Relaxed point defects in ZnCd2SeTe2 (Imm2)

Each is one defect in a periodic cell, named by the atoms that it adds and removes. Nearby atoms may have rearranged, and its site needn't be the most stable one. Unless it was free, the lattice is the bulk crystal's, which may come from another functional.

Zn in place of one Te atom (Cd16Se8Te15Zn9, charge +4), relaxed in r2SCAN:
48
Lattice="0 -8.7981 6.256 0 8.7981 6.256 -13.3648 0 0" pbc="T T T"
Zn -0.036 -0.05 0.045
Te -8.894 -2.117 1.537
Zn -6.696 -1.58 2.726
Cd -11.422 -2.204 2.888
Cd -2.048 -2.212 2.967
Cd -1.971 2.2 2.963
Cd -11.808 2.199 3.262
Zn -6.272 2.201 3.535
Se -6.617 -4.581 4.504
Se -6.77 0.068 4.477
Se -6.769 4.334 4.477
Te -2.052 -4.45 4.63
Te -11.378 -4.435 4.606
Te -2.156 -0.005 4.64
Te -2.158 4.404 4.64
Te -11.294 -0.073 4.689
Te -11.295 4.472 4.687
Cd -8.903 -4.005 5.63
Zn -6.239 -6.598 5.744
Cd -4.584 0.012 6.018
Cd -4.585 4.387 6.021
Cd -4.367 -4.183 6.067
Cd -8.885 0.017 6.112
Cd -8.886 4.385 6.111
Zn -0.065 0.006 6.248
Zn -0.066 4.394 6.248
Zn -0.035 -4.349 6.297
Se -0.018 -6.599 7.468
Se -0.078 -2.183 7.489
Se -0.063 2.2 7.453
Se -0.076 6.582 7.492
Te -4.578 2.198 7.74
Te -4.627 -6.605 7.785
Te -8.894 -2.281 7.791
Te -8.892 2.201 7.812
Te -4.545 -2.109 7.855
Te -4.545 6.511 7.853
Zn -6.698 -2.814 8.984
Cd -11.423 -2.196 9.138
Cd -11.392 2.2 9.089
Cd -2.115 2.2 9.089
Cd -2.047 -2.187 9.223
Zn -6.715 2.203 9.163
Se -6.625 0.183 10.758
Te -11.382 0.034 10.861
Te -2.052 0.052 10.885
Cd -8.909 -0.395 11.889
Cd -4.376 -0.228 12.305

Zn in place of one Te atom (Cd16Se8Te15Zn9, charge -4), loosely relaxed in r2SCAN:
48
Lattice="0 -8.7981 6.256 0 8.7981 6.256 -13.3648 0 0" pbc="T T T"
Te -4.831 2.2 1.571
Cd -10.089 2.2 1.999
Cd -2.09 2.2 2.428
Cd -11.3 -2.086 2.939
Cd -2.059 -2.149 2.93
Zn -6.699 -2.276 3.082
Zn -7.685 2.2 3.4
Se -6.725 -4.413 4.325
Se -6.698 -0.163 4.435
Se -6.698 4.563 4.435
Te -11.297 0.215 4.511
Te -11.297 4.184 4.511
Te -11.248 -4.352 4.591
Te -2.111 -4.416 4.649
Te -2.094 0.116 4.59
Te -2.094 4.283 4.591
Cd -8.897 -0.055 5.937
Cd -8.897 4.454 5.937
Cd -4.659 -4.484 5.986
Cd -4.568 -0.073 5.972
Cd -4.569 4.473 5.972
Zn -13.304 -8.649 6.233
Zn -13.303 -4.548 6.233
Zn -13.306 -0.058 6.158
Zn -13.306 4.457 6.158
Cd -8.891 -8.576 6.332
Cd -8.892 -4.622 6.332
Zn -7.578 -6.599 7.246
Se -0.007 -2.272 7.479
Se -13.346 2.2 7.488
Se -0.007 6.671 7.479
Se -13.01 -6.599 7.609
Te -8.785 2.2 7.69
Te -4.574 2.2 7.701
Te -4.535 -2.25 7.768
Te -8.841 -2.132 7.785
Te -8.842 6.53 7.784
Te -4.536 6.65 7.768
Cd -11.239 2.199 9.14
Cd -2.091 2.2 9.094
Cd -11.3 -2.313 9.195
Cd -2.059 -2.25 9.186
Zn -6.698 -2.123 9.338
Zn -6.694 2.2 9.328
Se -6.725 0.014 10.581
Te -11.248 -0.048 10.846
Te -2.111 0.017 10.905
Cd -4.659 0.085 12.243

Zn in place of one Te atom (Cd16Se8Te15Zn9, charge +1, atomic moments summing to 0.5 μB), relaxed in r2SCAN:
48
Lattice="0 -8.7981 6.256 0 8.7981 6.256 -13.3648 0 0" pbc="T T T"
Cd -2.169 2.199 2.843
Cd -11.288 -2.29 2.864
Cd -2.092 -2.211 2.854
Zn -6.684 -2.219 2.986
Cd -11.862 2.2 3.19
Zn -6.319 2.2 3.393
Se -6.671 -4.38 4.264
Se -6.703 0.001 4.344
Se -6.704 4.398 4.344
Te -2.09 -4.406 4.601
Te -11.231 -0.06 4.608
Te -2.117 0 4.593
Te -2.117 4.399 4.593
Te -11.231 4.459 4.608
Te -11.179 -4.424 4.7
Cd -4.596 -4.335 5.888
Cd -8.771 0.038 6.027
Cd -4.579 -0.013 5.994
Cd -8.771 4.361 6.027
Cd -4.58 4.413 5.994
Cd -8.677 -4.43 6.079
Zn -13.347 -4.343 6.179
Zn -13.363 -0.001 6.188
Zn 0.001 4.4 6.188
Zn -7.73 -6.599 7.156
Se -0.092 -6.599 7.412
Se -0.004 -2.171 7.479
Se -13.337 2.2 7.459
Se -0.004 6.57 7.479
Te -4.657 -6.598 7.643
Te -8.824 -2.185 7.746
Te -4.556 -2.22 7.719
Te -4.549 2.2 7.716
Te -8.823 6.584 7.746
Te -4.557 6.62 7.719
Te -8.827 2.199 7.78
Cd -2.092 -2.187 9.11
Cd -11.288 -2.108 9.12
Cd -2.066 2.199 9.089
Zn -6.684 -2.18 9.242
Cd -11.307 2.199 9.177
Zn -6.663 2.2 9.268
Se -6.671 -0.019 10.52
Te -2.091 0.007 10.857
Te -11.179 0.025 10.957
Cd -4.596 -0.064 12.144
Cd -8.677 0.031 12.335
Zn -13.347 -0.056 12.435

Zn in place of one Te atom (Cd16Se8Te15Zn9, charge +3, atomic moments summing to 0.5 μB), relaxed in r2SCAN:
48
Lattice="0 -8.7981 6.256 0 8.7981 6.256 -13.3648 0 0" pbc="T T T"
Te -8.841 -2.074 1.509
Cd -11.337 -2.222 2.875
Cd -2.051 -2.213 2.933
Zn -6.68 -1.884 2.913
Cd -2.14 2.2 2.879
Cd -11.853 2.2 3.263
Zn -6.31 2.201 3.493
Se -6.616 -4.492 4.362
Se -6.739 0.035 4.459
Se -6.739 4.368 4.458
Te -11.311 -4.433 4.636
Te -2.058 -4.427 4.638
Te -2.147 0.007 4.615
Te -2.148 4.392 4.615
Te -11.26 -0.071 4.671
Te -11.26 4.47 4.672
Cd -8.832 -4.295 5.799
Zn -6.961 -6.603 5.942
Cd -4.473 -4.264 5.98
Cd -4.57 -0.006 6.032
Cd -4.572 4.404 6.03
Cd -8.84 -0.011 6.112
Cd -8.839 4.409 6.112
Zn -0.044 0.002 6.218
Zn -0.044 4.397 6.218
Zn -0.009 -4.35 6.279
Zn -0.008 8.749 6.279
Se -0.072 -6.598 7.473
Se -0.031 -2.175 7.498
Se -0.027 2.199 7.453
Se -0.031 6.574 7.497
Te -4.76 -6.6 7.675
Te -4.528 2.199 7.738
Te -8.838 -2.325 7.767
Te -4.539 -2.176 7.806
Te -8.842 2.199 7.809
Te -4.534 6.572 7.806
Cd -11.336 -2.177 9.131
Cd -11.353 2.198 9.108
Cd -2.069 2.199 9.118
Zn -6.681 -2.493 9.187
Cd -2.054 -2.186 9.187
Zn -6.651 2.193 9.199
Se -6.612 0.077 10.615
Te -11.308 0.033 10.894
Te -2.057 0.027 10.895
Cd -8.828 -0.092 12.062
Cd -4.471 -0.138 12.237

Zn in place of one Te atom (Cd16Se8Te15Zn9, charge -3, atomic moments summing to 0.5 μB), relaxed in r2SCAN:
48
Lattice="0 -8.7981 6.256 0 8.7981 6.256 -13.3648 0 0" pbc="T T T"
Te -8.774 -1.874 1.39
Te -4.549 -2.11 1.519
Zn -8.793 2.2 1.814
Cd -11.124 2.181 2.628
Cd -2.177 2.197 2.758
Cd -11.178 -2.099 2.869
Cd -2.06 -2.14 2.88
Zn -6.747 -2.149 3.057
Zn -6.895 2.229 3.115
Se -6.676 -4.385 4.232
Se -6.662 -0.076 4.462
Se -6.656 4.492 4.473
Te -11.233 -4.362 4.56
Te -2.133 -4.39 4.589
Te -2.087 0.04 4.65
Te -11.251 0.057 4.682
Te -11.246 4.323 4.67
Te -2.085 4.353 4.651
Cd -8.749 -8.076 5.939
Cd -8.717 -5.125 5.937
Cd -4.657 -4.45 5.944
Cd -4.568 -0.094 6.023
Cd -4.559 4.491 6.035
Zn -13.345 -4.452 6.147
Cd -8.779 -0.171 6.101
Cd -8.786 4.569 6.103
Zn -13.322 -0.064 6.235
Zn -13.314 4.46 6.23
Se -0.056 -6.602 7.461
Se -13.346 -2.281 7.497
Se -0.003 2.198 7.476
Se -13.343 6.675 7.496
Te -8.766 -2.527 7.645
Te -8.796 2.198 7.703
Te -4.54 2.196 7.69
Te -4.682 -6.595 7.775
Te -4.551 -2.285 7.772
Cd -11.175 -2.314 9.117
Cd -2.065 -2.264 9.136
Cd -11.277 2.197 9.122
Cd -2.084 2.195 9.101
Zn -6.746 -2.237 9.316
Zn -6.668 2.198 9.26
Se -6.687 -0.009 10.497
Te -11.249 -0.049 10.807
Te -2.141 -0.015 10.847
Cd -4.665 0.054 12.205
Zn -13.353 0.048 12.404

One interstitial Cd atom (Cd33Se16Te32Zn16, charge +2), relaxed in r2SCAN:
97
Lattice="0 -8.7981 12.512 0 -8.7981 -12.512 13.3648 -8.7981 0" pbc="T T T"
Te 8.815 -15.402 -11.037
Te 4.556 -10.998 -11.016
Cd 11.277 -15.404 -9.64
Cd 2.075 -10.999 -9.631
Se 6.689 -13.197 -8.195
Te 11.251 -17.609 -7.914
Te 2.134 -13.209 -7.884
Te 11.229 -13.185 -7.922
Te 2.132 -8.787 -7.886
Cd 8.783 -17.586 -6.535
Cd 4.632 -13.195 -6.524
Cd 8.757 -13.211 -6.533
Cd 4.632 -8.804 -6.529
Zn 13.351 -17.62 -6.345
Zn 13.287 -13.329 -6.342
Se 0.006 -10.997 -5.063
Se 13.36 -15.438 -5.044
Te 8.812 -19.798 -4.8
Te 8.813 -15.399 -4.783
Te 4.561 -10.997 -4.782
Te 8.79 -11 -4.803
Te 4.572 -15.376 -4.745
Te 4.568 -6.626 -4.748
Cd 11.289 -19.795 -3.407
Cd 2.082 -15.366 -3.402
Cd 11.273 -15.419 -3.395
Cd 2.083 -10.998 -3.409
Cd 2.078 -6.627 -3.403
Cd 11.139 -10.996 -3.277
Zn 6.718 -15.387 -3.202
Zn 6.683 -10.998 -3.22
Zn 6.885 -19.8 -3.047
Se 6.697 -17.594 -1.919
Se 6.692 -13.194 -1.94
Se 6.691 -8.807 -1.938
Te 2.119 -8.808 -1.651
Te 11.249 -21.983 -1.649
Te 11.245 -17.609 -1.648
Te 2.14 -17.527 -1.61
Te 2.123 -13.184 -1.649
Te 11.251 -13.23 -1.637
Te 11.25 -8.762 -1.636
Te 2.136 -4.468 -1.608
Cd 8.786 -22 -0.257
Cd 8.785 -17.595 -0.253
Cd 4.604 -13.174 -0.304
Cd 8.756 -13.201 -0.271
Cd 4.6 -8.822 -0.303
Cd 8.757 -8.801 -0.269
Cd 4.632 -17.607 -0.247
Cd 4.631 -4.386 -0.248
Zn 13.363 -17.599 -0.093
Zn 0 -13.188 -0.093
Zn 13.359 -13.175 -0.069
Se 13.336 -24.187 1.18
Se 13.361 -19.794 1.186
Se 13.335 -15.395 1.176
Se 0.014 -2.192 1.196
Te 8.804 -19.799 1.48
Te 4.612 -15.371 1.458
Te 8.813 -15.394 1.478
Te 4.578 -10.998 1.478
Te 8.81 -11.001 1.468
Te 4.611 -6.622 1.456
Cd 2.112 -15.602 2.673
Cd 2.11 -6.39 2.671
Cd 11.286 -19.796 2.828
Cd 2.095 -10.996 2.774
Cd 11.287 -11 2.836
Cd 11.278 -15.391 2.868
Zn 6.687 -19.801 3.043
Zn 6.702 -10.996 3.039
Zn 6.714 -15.417 3.059
Zn 6.717 -6.58 3.051
Se 6.69 -17.602 4.316
Se 6.714 -13.197 4.303
Se 6.715 -8.797 4.301
Te 11.231 -17.609 4.588
Te 2.13 -13.314 4.558
Te 11.253 -13.189 4.599
Te 2.13 -8.677 4.557
Cd 8.76 -17.588 5.978
Cd 4.718 -13.289 6.004
Cd 8.784 -13.214 5.976
Cd 4.717 -8.705 5.998
Cd 2.288 -10.996 6.146
Zn 13.287 -17.466 6.171
Zn 13.354 -13.174 6.172
Se 13.326 -19.795 7.493
Se 13.361 -15.358 7.47
Te 8.809 -15.399 7.73
Te 4.603 -10.996 7.77
Cd 11.27 -15.374 9.115
Zn 6.71 -15.415 9.311
Cd 2.023 -10.998 9.336
Se 6.696 -13.206 10.592
Zn 13.362 -17.598 12.44

One interstitial Zn atom (Cd32Se16Te32Zn17, charge +2), relaxed in r2SCAN:
97
Lattice="0 -8.7981 12.512 0 -8.7981 -12.512 13.3648 -8.7981 0" pbc="T T T"
Te 8.803 -15.395 -11.01
Te 4.542 -10.968 -10.989
Cd 11.284 -15.393 -9.645
Zn 6.684 -11.416 -9.628
Cd 2.05 -11.013 -9.613
Se 6.684 -13.28 -8.092
Te 11.248 -17.582 -7.886
Te 2.116 -13.205 -7.88
Te 11.25 -13.204 -7.885
Te 2.071 -8.778 -7.91
Cd 8.808 -17.576 -6.487
Cd 4.556 -13.21 -6.48
Cd 8.813 -13.213 -6.481
Cd 4.457 -8.892 -6.483
Zn 13.345 -17.593 -6.299
Se 13.35 -15.389 -5.047
Se 0 -10.991 -5.044
Te 8.802 -19.763 -4.728
Te 4.555 -15.393 -4.729
Te 8.808 -15.396 -4.73
Te 4.563 -11.021 -4.722
Te 8.805 -11.026 -4.722
Te 4.585 -6.594 -4.727
Cd 11.299 -19.772 -3.382
Cd 2.084 -15.394 -3.351
Cd 11.281 -15.393 -3.357
Cd 2.063 -11.011 -3.377
Cd 11.299 -11.016 -3.371
Cd 1.943 -6.593 -3.294
Zn 6.681 -15.381 -3.185
Zn 6.684 -10.974 -3.16
Zn 6.681 -6.584 -3.044
Se 6.683 -17.593 -1.921
Se 6.683 -13.18 -1.919
Se 6.683 -8.8 -1.868
Te 11.232 -21.967 -1.63
Te 2.12 -17.594 -1.607
Te 11.245 -17.596 -1.617
Te 2.116 -13.188 -1.614
Te 11.25 -13.194 -1.611
Te 2.13 -8.815 -1.627
Te 11.234 -8.819 -1.622
Te 2.13 -4.371 -1.626
Cd 4.616 -17.587 -0.272
Cd 8.753 -17.59 -0.275
Cd 4.61 -13.199 -0.277
Cd 8.755 -13.206 -0.276
Cd 8.776 -21.986 -0.226
Cd 4.588 -8.801 -0.223
Cd 8.776 -8.807 -0.221
Cd 4.588 -4.383 -0.225
Zn 13.359 -21.976 -0.056
Zn -0.001 -8.776 -0.058
Zn 0.004 -4.393 -0.048
Se 13.351 -24.181 1.203
Se 0.002 -10.983 1.206
Se 0.014 -6.589 1.209
Se 0.003 -2.191 1.21
Te 8.825 -19.77 1.52
Te 4.548 -15.391 1.475
Te 8.815 -15.397 1.476
Te 4.543 -11.019 1.519
Te 8.826 -11.025 1.52
Te 4.561 -6.591 1.501
Cd 2.071 -15.392 2.836
Cd 11.291 -15.397 2.84
Cd 11.318 -19.814 2.89
Cd 2.05 -10.971 2.891
Cd 11.32 -10.977 2.895
Zn 6.686 -10.566 2.878
Cd 2.084 -6.595 2.87
Zn 6.68 -15.388 2.966
Zn 6.681 -6.584 3.054
Se 6.682 -8.699 4.412
Se 6.683 -17.415 4.492
Se 6.685 -13.372 4.496
Te 11.294 -17.585 4.601
Te 2.074 -13.203 4.598
Te 11.295 -13.208 4.602
Te 2.115 -8.783 4.629
Cd 8.91 -17.695 6.029
Zn 6.684 -15.396 5.994
Cd 4.457 -13.096 6.029
Cd 8.913 -13.102 6.033
Cd 4.557 -8.776 6.027
Zn 13.352 -21.976 6.209
Zn 0.015 -8.807 6.215
Zn 0.015 -4.389 6.218
Se 0 -10.994 7.475
Se 0.017 -6.598 7.469
Te 8.781 -15.398 7.787
Te 4.562 -10.962 7.787
Cd 2.067 -10.97 9.14
Cd 11.424 -15.396 9.223
Zn 6.682 -10.991 9.347
Se 6.682 -13.174 10.642
Zn 13.361 -17.581 12.465

Te in place of one Cd atom (Cd31Se16Te33Zn16, charge +2), relaxed in r2SCAN:
96
Lattice="0 -8.7981 12.512 0 -8.7981 -12.512 13.3648 -8.7981 0" pbc="T T T"
Te 8.774 -15.399 -11.011
Te 4.56 -10.986 -11.013
Cd 2.076 -11.073 -9.681
Cd 11.252 -15.388 -9.643
Se 6.678 -13.213 -8.17
Te 11.217 -17.6 -7.905
Te 2.067 -13.203 -7.872
Te 11.222 -13.201 -7.887
Te 1.93 -8.798 -7.879
Cd 4.573 -13.274 -6.589
Cd 8.748 -17.6 -6.503
Cd 8.753 -13.223 -6.505
Te 4.55 -8.805 -6.483
Zn 13.193 -17.598 -6.195
Se 13.285 -19.806 -5.022
Se 13.284 -15.391 -5.021
Te 8.764 -19.794 -4.755
Te 4.534 -15.385 -4.753
Te 8.762 -15.406 -4.754
Te 8.788 -11.01 -4.768
Te 4.472 -11.073 -4.681
Te 4.475 -6.533 -4.683
Cd 2.041 -15.413 -3.388
Cd 11.264 -11 -3.367
Cd 11.209 -19.805 -3.345
Cd 11.207 -15.389 -3.344
Cd 1.876 -10.993 -3.268
Cd 1.875 -6.607 -3.267
Zn 6.654 -15.394 -3.182
Zn 6.746 -10.974 -3.145
Se 6.655 -17.594 -1.919
Se 6.643 -13.173 -1.927
Se 6.661 -8.804 -1.89
Te 11.228 -22.01 -1.619
Te 2.09 -17.599 -1.629
Te 11.222 -17.597 -1.619
Te 2.105 -13.227 -1.619
Te 11.226 -13.186 -1.615
Te 2.105 -8.8 -1.57
Te 11.224 -8.8 -1.626
Te 2.103 -4.373 -1.617
Cd 8.74 -22.018 -0.269
Cd 4.575 -17.599 -0.276
Cd 8.736 -17.599 -0.264
Cd 8.74 -13.182 -0.263
Cd 4.586 -13.191 -0.235
Cd 4.603 -8.8 -0.199
Cd 8.764 -8.803 -0.233
Cd 4.588 -4.407 -0.237
Zn 13.334 -21.992 -0.044
Zn 13.316 -17.596 -0.027
Zn 13.333 -13.193 -0.041
Se 13.343 -24.2 1.223
Se 13.347 -19.803 1.219
Se 13.345 -15.388 1.217
Se 13.344 -10.989 1.225
Te 8.797 -19.809 1.466
Te 4.558 -15.412 1.498
Te 8.792 -15.391 1.469
Te 4.537 -11.008 1.523
Te 8.772 -11.002 1.504
Te 4.538 -6.591 1.521
Cd 2.076 -15.327 2.827
Cd 11.266 -19.81 2.867
Cd 11.264 -15.389 2.866
Cd 2.048 -10.988 2.887
Cd 11.252 -11.01 2.868
Cd 2.046 -6.614 2.883
Zn 6.698 -19.872 3.026
Zn 6.693 -15.318 3.027
Zn 6.664 -10.975 3.078
Zn 6.665 -6.623 3.073
Se 6.849 -17.594 4.252
Se 6.676 -13.184 4.345
Se 6.672 -8.8 4.358
Te 11.279 -17.599 4.596
Te 2.071 -13.201 4.641
Te 11.218 -13.198 4.623
Te 2.115 -8.799 4.643
Cd 4.575 -13.125 5.927
Cd 8.862 -17.598 6.025
Cd 8.752 -13.179 6.007
Cd 4.594 -8.801 6.007
Zn 13.314 -21.981 6.215
Zn 13.362 -17.599 6.211
Zn 13.307 -13.214 6.213
Se 13.333 -19.795 7.475
Se 13.331 -15.402 7.474
Te 8.788 -15.389 7.746
Te 4.537 -11.012 7.761
Cd 11.264 -15.399 9.143
Cd 2.043 -10.987 9.124
Zn 6.659 -10.991 9.331
Zn 6.747 -15.429 9.372
Se 6.642 -13.222 10.581
Zn 13.335 -17.593 12.454

One Cd vacancy (Cd31Se16Te32Zn16, charge -2), relaxed in r2SCAN:
95
Lattice="0 -8.7981 12.512 0 -8.7981 -12.512 13.3648 -8.7981 0" pbc="T T T"
Te 8.813 -15.389 -10.99
Te 4.558 -10.991 -10.982
Cd 11.309 -15.394 -9.616
Cd 2.084 -10.871 -9.528
Zn 6.683 -15.353 -9.411
Se 6.669 -13.154 -8.158
Te 11.274 -17.599 -7.869
Te 2.156 -13.17 -7.87
Te 11.258 -13.189 -7.867
Te 2.345 -8.8 -7.715
Cd 8.779 -17.596 -6.497
Cd 8.746 -13.161 -6.504
Cd 4.624 -13.026 -6.401
Zn 0.123 -8.799 -6.394
Zn 0.042 -13.181 -6.303
Se 0.051 -10.996 -5.03
Se 0.05 -6.601 -5.029
Te 4.613 -10.7 -4.9
Te 4.612 -6.9 -4.905
Te 4.58 -15.358 -4.776
Te 8.824 -15.384 -4.751
Te 8.827 -19.808 -4.75
Te 8.796 -10.974 -4.741
Cd 2.252 -10.999 -3.459
Cd 2.252 -6.6 -3.462
Cd 11.337 -19.803 -3.389
Cd 2.111 -15.387 -3.37
Cd 11.335 -15.39 -3.391
Cd 11.278 -10.993 -3.383
Zn 6.686 -15.389 -3.184
Zn 6.577 -11.002 -3.236
Se 6.689 -17.596 -1.908
Se 6.682 -13.199 -1.909
Se 6.695 -8.8 -1.9
Te 2.136 -8.799 -1.654
Te 11.263 -22.001 -1.615
Te 2.132 -17.598 -1.625
Te 11.269 -17.596 -1.634
Te 2.138 -13.171 -1.638
Te 11.266 -13.195 -1.617
Te 11.25 -8.797 -1.609
Te 2.143 -4.429 -1.64
Cd 8.766 -13.196 -0.253
Cd 4.606 -8.797 -0.262
Cd 8.764 -21.996 -0.249
Cd 4.615 -17.594 -0.218
Cd 8.781 -17.599 -0.248
Cd 4.608 -13.222 -0.235
Cd 8.751 -8.797 -0.232
Cd 4.61 -4.372 -0.234
Zn 0.045 -8.8 -0.068
Zn 0.032 -13.212 -0.042
Zn 0.039 -4.397 -0.045
Se 0.038 -15.405 1.246
Se 0.02 -11.001 1.231
Se 0.021 -6.6 1.232
Se 0.038 -2.199 1.244
Te 8.798 -19.798 1.508
Te 4.56 -15.4 1.531
Te 8.803 -15.395 1.503
Te 4.576 -11 1.506
Te 8.814 -11.006 1.52
Te 4.576 -6.593 1.505
Cd 11.287 -19.786 2.883
Cd 11.288 -15.404 2.885
Cd 2.101 -11.026 2.906
Cd 11.31 -11.001 2.893
Cd 2.102 -6.569 2.906
Cd 2.086 -15.522 2.988
Zn 6.683 -19.645 3.133
Zn 6.693 -15.541 3.129
Zn 6.684 -11.039 3.101
Se 6.67 -13.238 4.353
Se 6.69 -8.797 4.353
Se 6.539 -17.592 4.456
Te 2.152 -13.221 4.645
Te 11.26 -13.203 4.646
Te 2.125 -8.797 4.635
Te 11.231 -17.595 4.654
Cd 8.663 -17.596 5.954
Cd 8.748 -13.232 6.009
Cd 4.611 -8.8 6.028
Cd 4.624 -13.366 6.111
Zn 0.035 -13.215 6.212
Zn -0.001 -8.792 6.209
Se 0.014 -10.995 7.485
Se 0.016 -6.596 7.488
Te 4.585 -11.037 7.741
Te 8.797 -15.42 7.768
Cd 11.277 -15.401 9.129
Cd 2.108 -11.008 9.139
Zn 6.575 -15.397 9.271
Zn 6.693 -11.009 9.335
Se 6.682 -13.202 10.602
Zn 0.011 -8.803 12.476
